Relaxed structures: Fm-3m Au(100) on P-43m Cu3VSe4(100)

8 cells of Au(100) on 2 of Cu3VSe4(100), with [010] along [011]; the film is strained by −4.6% and −4.6% in the plane and +6.8% along its normal. The learned potential PET-MAD placed the film on the substrate, for up to three pairs of terminations. DFT then relaxed up to 6 Å on each side of the interface, with the rest of the substrate held and the rest of the film rigid, and the same atoms of each slab alone.

The interface (Au48Cu24Se32V8), relaxed in r2SCAN+rVV10:
112
Lattice="5.5464 5.5464 0 -5.5464 5.5464 0 0 0 48" pbc="T T F"
Cu 2.764 2.769 6.814
Se -1.466 4.08 7.907
Se 1.457 7.002 7.904
Se 1.376 1.379 7.961
Se -1.387 9.703 7.961
Cu -0.022 2.81 9.298
Cu -2.738 5.523 9.295
Cu 2.727 5.563 9.296
Cu 0.015 8.27 9.296
V 2.77 8.315 9.27
V 2.768 2.768 9.356
Se 1.412 4.126 10.673
Se -1.422 6.956 10.672
Se 4.125 6.958 10.651
Se 1.412 9.669 10.65
Cu -2.773 2.773 12.079
Cu 2.773 2.773 12.079
Se 1.415 1.415 13.494
Se -1.415 4.131 13.494
Se 4.131 4.131 13.494
Se 1.415 6.962 13.494
V -2.773 2.773 14.852
Cu 0 2.773 14.852
V 2.773 2.773 14.852
Cu -2.773 5.546 14.852
Cu 2.773 5.546 14.852
Cu 0 8.32 14.852
Se -1.415 1.415 16.21
Se -4.131 4.131 16.21
Se 1.415 4.131 16.21
Se -1.415 6.962 16.21
Cu -2.773 2.773 17.625
Cu 2.773 2.773 17.625
Se 1.415 1.415 19.04
Se -1.415 4.131 19.04
Se 4.131 4.131 19.04
Se 1.415 6.962 19.04
V -2.773 2.773 20.398
Cu 0 2.773 20.398
V 2.773 2.773 20.398
Cu -2.773 5.546 20.398
Cu 2.773 5.546 20.398
Cu 0 8.32 20.398
Se -1.415 1.415 21.756
Se -4.131 4.131 21.756
Se 1.415 4.131 21.756
Se -1.415 6.962 21.756
Cu -2.774 2.774 23.141
Cu 2.772 2.774 23.173
Se -1.407 4.153 24.531
Se 1.394 6.953 24.531
Se 1.411 1.426 24.591
Se 4.12 4.135 24.591
V -2.782 2.782 25.846
Cu 0.011 2.832 25.919
Cu 2.715 5.535 25.919
Cu -2.729 5.574 25.917
Cu -0.028 8.275 25.917
V 2.765 2.781 25.969
Se -1.412 1.413 27.208
Se -4.155 4.154 27.203
Se 1.43 4.117 27.342
Se -1.446 6.992 27.342
Cu 2.759 8.331 28.525
Au 1.392 4.152 30.042
Au -1.427 6.97 30.041
Au 1.358 1.391 30.145
Au 4.154 4.185 30.144
Au -1.369 4.209 30.183
Au 1.334 6.914 30.183
Au 4.153 6.936 30.194
Au 1.359 9.732 30.191
Au 2.751 2.79 32.302
Au -0.022 5.564 32.328
Au -0.01 2.799 32.374
Au -2.786 5.575 32.373
Au 2.743 5.551 32.374
Au 5.525 5.563 32.363
Au -0.034 8.328 32.373
Au 2.751 8.337 32.407
Au 1.36 1.412 34.642
Au 1.36 4.177 34.607
Au 4.125 4.177 34.642
Au -1.422 6.959 34.607
Au 4.131 6.952 34.621
Au 1.354 9.73 34.62
Au -1.413 4.186 34.652
Au 1.351 6.95 34.652
Au -0.035 2.796 36.865
Au 2.738 2.796 36.865
Au -2.808 5.569 36.865
Au -0.035 5.569 36.865
Au 2.738 5.569 36.865
Au 5.511 5.569 36.865
Au -0.035 8.342 36.865
Au 2.738 8.342 36.865
Au 1.347 1.401 39.074
Au -1.426 4.174 39.074
Au 1.347 4.174 39.074
Au 4.12 4.174 39.074
Au -1.426 6.947 39.074
Au 1.347 6.947 39.074
Au 4.12 6.947 39.074
Au 1.347 9.72 39.074
Au -0.038 2.789 41.293
Au 2.736 2.789 41.293
Au -2.811 5.562 41.293
Au -0.038 5.562 41.293
Au 2.736 5.562 41.293
Au 5.509 5.562 41.293
Au -0.038 8.335 41.293
Au 2.736 8.335 41.293

The strained slab of Fm-3m Au(100) alone (Au48), relaxed in r2SCAN+rVV10:
48
Lattice="5.5464 5.5464 0 -5.5464 5.5464 0 0 0 25.6" pbc="T T F"
Au 1.354 1.408 7.201
Au -1.419 4.181 7.2
Au 1.354 4.181 7.201
Au 4.127 4.181 7.201
Au -1.419 6.954 7.2
Au 1.354 6.955 7.2
Au 4.128 6.954 7.2
Au 1.354 9.728 7.2
Au -0.033 2.795 9.401
Au 2.74 2.794 9.4
Au -2.808 5.568 9.401
Au -0.035 5.568 9.4
Au 2.739 5.568 9.401
Au 5.512 5.568 9.4
Au -0.033 8.341 9.4
Au 2.74 8.341 9.4
Au 1.351 1.41 11.661
Au -1.423 4.183 11.66
Au 1.35 4.183 11.661
Au 4.123 4.183 11.661
Au -1.423 6.956 11.661
Au 1.35 6.956 11.66
Au 4.124 6.956 11.661
Au 1.35 9.729 11.66
Au -0.037 2.796 13.895
Au 2.736 2.796 13.895
Au -2.811 5.569 13.895
Au -0.037 5.569 13.895
Au 2.736 5.569 13.895
Au 5.509 5.569 13.895
Au -0.037 8.342 13.895
Au 2.736 8.342 13.895
Au 1.345 1.401 16.104
Au -1.429 4.174 16.104
Au 1.345 4.174 16.104
Au 4.118 4.174 16.104
Au -1.428 6.947 16.104
Au 1.345 6.947 16.104
Au 4.118 6.947 16.104
Au 1.345 9.72 16.104
Au -0.04 2.789 18.323
Au 2.733 2.789 18.323
Au -2.813 5.562 18.323
Au -0.04 5.562 18.323
Au 2.733 5.562 18.323
Au 5.506 5.562 18.323
Au -0.04 8.335 18.323
Au 2.733 8.335 18.323
